Relaxed structures from a DFT study of these cases:
- HfCl4 adsorbed on a full inhibitor layer of butylphosphonic acid (bound by BuPO3H2 + OH* → PC4H10O3* + H2O; 4.5 per nm²) on hydroxylated monoclinic ZrO2(-111), with 4.5 bridging OH per nm²
- the reaction [C4H10O3P]H* + HfCl4 → [C4H10O3P]HfCl3* + HCl at a full inhibitor layer of butylphosphonic acid (bound by BuPO3H2 + OH* → PC4H10O3* + H2O; 4.5 per nm²) on hydroxylated monoclinic ZrO2(-111), with 4.5 bridging OH per nm²
- the reaction O-H* + HfCl4 → O-HfCl3* + HCl at a full inhibitor layer of butylphosphonic acid (bound by BuPO3H2 + OH* → PC4H10O3* + H2O; 4.5 per nm²) on hydroxylated monoclinic ZrO2(-111), with 4.5 bridging OH per nm²
- HfCl4 adsorbed on a full inhibitor layer of butylphosphonic acid (bound by BuPO3H2 + OH* → PC4H10O3* + H2O; 4.5 per nm²), less one molecule per cell, on hydroxylated monoclinic ZrO2(-111), with 4.5 bridging OH per nm²
- the reaction [C4H10O3P]H* + HfCl4 → [C4H10O3P]HfCl3* + HCl at a full inhibitor layer of butylphosphonic acid (bound by BuPO3H2 + OH* → PC4H10O3* + H2O; 4.5 per nm²), less one molecule per cell, on hydroxylated monoclinic ZrO2(-111), with 4.5 bridging OH per nm²
- the reaction O-H* + HfCl4 → O-HfCl3* + HCl at a full inhibitor layer of butylphosphonic acid (bound by BuPO3H2 + OH* → PC4H10O3* + H2O; 4.5 per nm²), less one molecule per cell, on hydroxylated monoclinic ZrO2(-111), with 4.5 bridging OH per nm²

They can include metastable forms and reference structures, such as a clean host or a free molecule. Learned potentials proposed many of the starting structures, and made any amorphous part.

A slab (C20Cl3H56HfO88P5Zr36), relaxed in r2SCAN+rVV10 with the first 45 atoms held:
209
Lattice="11.9703 0 0 -4.9808 11.1149 0 0 0 32.5" pbc="T T F"
H 0.136 2.003 6.001
H 6.455 5.707 6.001
H 0.808 9.414 6
H 7.439 2.711 6.131
H 1.79 6.416 6.131
H -3.862 10.115 6.135
O -0.314 2.757 6.399
O 6.005 6.461 6.4
O 0.357 10.167 6.4
O 7.946 3.331 6.665
O 2.297 7.037 6.664
O -3.355 10.739 6.665
O 10.665 0.424 7.316
O 5.014 4.129 7.315
O -0.636 7.834 7.316
O 4.149 0.677 7.63
O 8.146 0.699 7.563
Zr 9.684 2.355 7.648
O -1.501 4.382 7.631
O 2.496 4.404 7.561
Zr 4.033 6.059 7.648
O -3.155 8.109 7.562
O 4.819 8.087 7.63
Zr -1.617 9.764 7.648
Zr 3.741 2.632 8.046
Zr -1.91 6.337 8.046
Zr 4.411 10.042 8.046
Zr 6.226 0.108 8.101
Zr 0.575 3.813 8.1
Zr 6.894 7.518 8.101
O 1.751 2.014 8.175
O 8.07 5.719 8.178
O 2.42 9.424 8.178
Zr 0.501 0.4 8.405
Zr 6.821 4.106 8.405
Zr 1.17 7.811 8.405
O 5.89 2.14 8.743
O 0.24 5.845 8.743
O 6.559 9.55 8.743
O -0.659 2.231 9.026
O 5.661 5.936 9.027
O 0.01 9.641 9.027
O 8.57 3.07 9.241
O 2.919 6.775 9.241
O -2.731 10.48 9.241
O 3.803 3.033 9.996
O -1.853 6.695 9.984
O 4.465 10.426 9.978
O 6.678 0.195 10.309
O 1.03 3.896 10.346
O 7.342 7.603 10.306
O 0.237 0.312 10.542
O 6.565 4.021 10.546
O 0.916 7.718 10.532
Zr 5.536 2.048 10.884
Zr -0.102 5.754 10.901
Zr 6.218 9.446 10.857
O 4.248 0.471 11.025
O 4.915 7.867 11.036
O -1.395 4.166 11.116
Zr 6.057 6.046 11.149
Zr 0.396 9.742 11.111
Zr -0.252 2.331 11.176
Zr 8.618 3.537 11.247
Zr -2.68 10.959 11.242
Zr 2.98 7.246 11.254
O 9.745 1.725 11.415
O 4.112 5.441 11.436
O -1.553 9.167 11.382
Zr 8.429 0.156 11.568
Zr 2.809 3.85 11.615
Zr -2.837 7.578 11.576
O 1.832 1.852 11.844
O 8.118 5.583 11.854
O 2.429 9.269 11.859
O 7.29 1.984 12.111
O 1.707 5.707 12.102
O -3.99 9.393 12.069
O -1.088 6.731 12.429
O 5.129 10.255 12.435
O 4.542 2.902 12.508
O -0.14 2.707 13.218
O 6.1 6.494 13.203
O 0.431 10.211 13.157
O 8.873 3.633 13.401
O -2.321 11.045 13.445
O 3.335 7.458 13.531
O 8.09 0.046 13.684
O 2.452 3.683 13.747
O -3.206 7.506 13.669
O 0.183 0.122 13.951
Zr 1.568 1.682 13.985
Zr 7.837 5.462 13.961
Zr 2.132 9.188 13.989
O 0.03 5.119 14.22
Zr 7.689 2.07 14.323
O 6.517 3.917 14.306
Zr 1.988 5.713 14.332
O 0.938 7.56 14.338
Zr -3.642 9.471 14.265
Zr 5.199 10.773 14.396
Zr 4.557 3.32 14.548
Zr -1.116 7.047 14.51
Zr -1.351 3.653 14.603
O 6.332 8.905 14.635
O 5.785 1.479 14.715
O 9.803 1.64 14.732
Zr 5.015 7.291 14.737
Zr -0.562 10.933 14.737
O 4.055 5.36 14.883
O -2.376 5.454 14.944
O -1.583 9.074 14.954
O 3.312 1.655 15.211
O 3.744 9.313 15.449
O 7.094 6.481 15.707
O 1.147 10.026 15.678
O 0.656 1.717 15.984
O 8.276 3.163 16.229
O -3.483 10.452 16.234
O 1.553 5.233 16.366
O -0.582 6.591 16.54
O 6.058 10.937 16.533
H 2.792 2.191 16.635
O -0.688 4.035 16.586
P 0.543 0.411 16.758
O 8.101 0.803 16.87
O 4.927 3.424 16.851
O 5.101 7.101 16.889
P 0.135 5.314 16.969
P 6.51 6.574 17.125
Hf 2.543 9.933 17.094
H 6.075 4.462 17.312
P 8.577 2.189 17.367
H 10.64 2.92 17.363
H 5.54 10.66 17.36
O 2.679 2.594 17.561
O 10.098 2.137 17.717
O 6.579 5.176 17.804
Cl 2.188 7.762 17.939
H 7.268 8.64 17.923
P 4.011 3.222 18.054
H 8.46 7.375 18.24
C 7.392 7.61 18.269
H 3.028 5.321 18.362
C 0.698 0.647 18.529
H 2.844 0.357 18.665
H 0.662 1.727 18.682
H 6.715 2.689 18.689
Cl 0.741 10.708 18.658
C 0.158 5.245 18.758
H -1.719 6.291 18.794
Cl 4.501 9.987 18.775
H 4.993 1.403 18.866
C 7.782 2.665 18.889
H 11.763 0.239 18.99
H 8.08 3.706 19.044
H 0.548 4.263 19.043
C 3.686 4.702 18.977
H 4.64 5.23 19.021
O 4.644 2.293 19.144
H 0.85 6.004 19.117
C 1.941 0.06 19.198
H -1.85 4.577 19.156
H -3.068 10.084 19.155
C -1.244 5.468 19.336
H 5.695 7.492 19.595
C 6.786 7.418 19.67
H 7.955 0.763 19.918
H 7.016 6.407 20.022
C 8.064 1.824 20.142
H 10.217 1.895 20.078
H 7.046 9.442 20.313
H 2.16 4.069 20.39
C 3.162 4.507 20.402
H -1.165 7.95 20.544
C 2.01 0.536 20.646
H 2.098 1.629 20.645
H 2.582 6.576 20.575
C 7.267 8.44 20.688
C 9.417 2.068 20.802
C -1.235 5.804 20.825
H 0.411 7.243 20.838
H -3.615 8.372 20.795
H 7.273 2.058 20.863
H 3.801 3.797 20.936
H 4.121 0.156 20.977
H 1.057 0.31 21.141
H 9.491 3.12 21.103
C -0.643 7.178 21.116
H -2.266 5.771 21.195
C 3.136 5.832 21.156
H 4.161 6.215 21.223
H -0.689 5.029 21.376
C -1.823 11.046 21.439
H -1.913 9.96 21.494
H 9.592 0.114 21.709
H 5.51 8.373 21.946
C 9.621 1.164 22.01
C 6.593 8.253 22.04
H -0.719 7.43 22.175
H 6.786 7.257 22.446
H 3.175 0.316 22.46
H 10.584 1.349 22.491
H 1.505 5.355 22.502
C 2.541 5.699 22.55
H 8.839 1.317 22.757
H 6.948 8.986 22.767
H 3.102 4.978 23.149
H 2.549 6.653 23.078

A slab (C20Cl3H56HfO88P5Zr36), relaxed in r2SCAN+rVV10 with the first 45 atoms held:
209
Lattice="11.9703 0 0 -4.9808 11.1149 0 0 0 32.5" pbc="T T F"
H 0.136 2.003 6.001
H 6.455 5.707 6.001
H 0.808 9.414 6
H 7.439 2.711 6.131
H 1.79 6.416 6.131
H -3.862 10.115 6.135
O -0.314 2.757 6.399
O 6.005 6.461 6.4
O 0.357 10.167 6.4
O 7.946 3.331 6.665
O 2.297 7.037 6.664
O -3.355 10.739 6.665
O 10.665 0.424 7.316
O 5.014 4.129 7.315
O -0.636 7.834 7.316
O 4.149 0.677 7.63
O 8.146 0.699 7.563
Zr 9.684 2.355 7.648
O -1.501 4.382 7.631
O 2.496 4.404 7.561
Zr 4.033 6.059 7.648
O -3.155 8.109 7.562
O 4.819 8.087 7.63
Zr -1.617 9.764 7.648
Zr 3.741 2.632 8.046
Zr -1.91 6.337 8.046
Zr 4.411 10.042 8.046
Zr 6.226 0.108 8.101
Zr 0.575 3.813 8.1
Zr 6.894 7.518 8.101
O 1.751 2.014 8.175
O 8.07 5.719 8.178
O 2.42 9.424 8.178
Zr 0.501 0.4 8.405
Zr 6.821 4.106 8.405
Zr 1.17 7.811 8.405
O 5.89 2.14 8.743
O 0.24 5.845 8.743
O 6.559 9.55 8.743
O -0.659 2.231 9.026
O 5.661 5.936 9.027
O 0.01 9.641 9.027
O 8.57 3.07 9.241
O 2.919 6.775 9.241
O -2.731 10.48 9.241
O 3.812 3.046 9.982
O -1.846 6.729 9.994
O 4.472 10.433 9.977
O 6.68 0.196 10.314
O 1.025 3.901 10.318
O 7.358 7.608 10.318
O 0.237 0.304 10.54
O 6.57 4.031 10.547
O 0.911 7.727 10.538
Zr 5.535 2.052 10.878
Zr -0.112 5.756 10.892
Zr 6.226 9.441 10.858
O 4.245 0.464 11.003
O -1.405 4.167 11.041
O 4.907 7.874 11.007
Zr -0.274 2.338 11.142
Zr 0.405 9.745 11.132
Zr 8.62 3.556 11.247
Zr 6.064 6.058 11.163
Zr -2.672 10.95 11.239
Zr 2.971 7.258 11.258
O 9.746 1.733 11.428
O -1.537 9.151 11.427
O 4.114 5.448 11.454
Zr 8.429 0.153 11.567
Zr 2.804 3.871 11.578
Zr -2.828 7.56 11.616
O 1.807 1.872 11.802
O 8.139 5.588 11.866
O 2.439 9.279 11.868
O 7.306 2.004 12.089
O 1.663 5.694 12.079
O -3.974 9.387 12.096
O 5.141 10.253 12.43
O 4.505 2.868 12.476
O -1.106 6.621 12.508
O -0.172 2.804 13.188
O 6.179 6.617 13.162
O 0.458 10.26 13.174
O 8.97 3.687 13.427
O -2.299 11.092 13.427
O 3.284 7.381 13.455
O 8.059 0.062 13.669
O 2.461 3.746 13.706
O -3.159 7.511 13.742
O 0.177 0.193 13.898
Zr 1.518 1.74 13.887
Zr 7.882 5.497 13.99
Zr 2.192 9.181 14.017
O 6.527 3.938 14.068
O 0.892 7.596 14.221
Zr 7.675 2.094 14.261
Zr 2.044 5.757 14.289
Zr -3.608 9.534 14.274
Zr 5.2 10.752 14.388
Zr 4.602 3.427 14.491
O 0.105 5.094 14.634
Zr -1.084 7.051 14.594
O 5.792 1.493 14.724
Zr -1.333 3.617 14.696
Zr 5.027 7.378 14.701
O 6.479 8.957 14.74
Zr -0.547 10.966 14.725
O 9.699 1.622 14.772
O 4.132 5.402 14.813
O -1.597 9.118 15.019
O 3.266 1.75 15.098
O -2.355 5.461 15.111
O 3.963 9.193 15.066
O 6.853 6.249 15.695
O 1.086 9.98 15.749
O 0.598 2.05 15.84
H 3.361 1.572 16.11
O 7.983 3.154 16.2
O -3.554 10.771 16.18
O 2.002 6.081 16.345
H 0.799 9.311 16.388
O 11.009 0.141 16.619
P 0.52 0.766 16.689
O 4.889 3.357 16.7
O -0.347 6.999 16.72
O 10.412 3.291 16.83
O 5.064 7.329 16.874
H 10.298 0.635 17.113
P 6.359 6.583 17.122
O 4.029 1.025 17.249
P 8.989 2.956 17.327
P 0.823 6.221 17.317
H -0.381 4.334 17.394
H 5.656 4.573 17.422
H 7.591 8.522 17.42
H 8.589 7.085 17.537
P 4.821 2.223 17.749
O 8.948 1.469 17.833
O 0.378 4.793 17.824
O 6.16 5.278 17.945
C 7.653 7.535 17.895
O 6.259 1.811 18.164
C 0.837 1.171 18.401
H 8.811 5.022 18.442
H 1.897 0.937 18.548
H 0.723 2.254 18.502
H 1.857 7.932 18.566
Cl 3.915 9.651 18.592
C 8.76 3.982 18.776
C 1.558 6.907 18.791
Hf 7.469 0.397 18.904
H 3.043 3.256 18.887
H 2.494 6.344 18.887
C 4.052 2.957 19.196
H 7.759 3.823 19.18
Cl 0.566 10.133 19.202
H 6.944 10.472 19.204
H 10.892 0.757 19.304
H -2.989 9.404 19.335
C -0.04 0.431 19.412
H -1.142 3.902 19.427
H 4.595 3.886 19.402
C 7.697 7.676 19.414
H -2.141 7.887 19.387
C 9.834 3.699 19.833
H 6.809 8.208 19.772
C -2.999 8.418 19.815
H 7.68 6.687 19.884
H -0.129 7.462 20.018
H 9.812 2.642 20.106
C 0.769 6.841 20.092
H 3.494 1.139 20.227
H 0.432 5.814 20.27
C 4.015 2.078 20.442
H 5.034 1.793 20.72
C 0.417 0.676 20.842
H -2.167 5.589 20.856
H 1.426 0.272 20.966
H 0.495 1.756 21.015
Cl 7.815 1.118 21.096
C 9.64 4.531 21.094
H 1.973 8.332 21.054
H 2.509 6.688 21.34
C 1.616 7.32 21.267
C -2.82 8.566 21.317
H 2.337 3.068 21.357
H 8.601 4.442 21.433
H -1.921 9.143 21.547
C 3.36 2.78 21.625
H 6.305 10.115 21.673
H 10.461 0.542 21.822
H 3.894 3.714 21.828
H -2.726 7.592 21.804
H -3.67 9.079 21.771
C 11.441 0.065 21.864
H -0.346 4.157 21.886
C -1.39 4.091 22.206
H 10.384 3.053 22.486
H -0.029 7.934 22.533
C 0.861 7.303 22.586
H 2.81 0.977 22.699
H 0.534 6.294 22.843
H 11.826 0.172 22.88
C 3.35 1.91 22.874
H -1.502 4.708 23.099
H 4.368 1.647 23.17
H 1.48 7.673 23.405
H 2.876 2.417 23.715
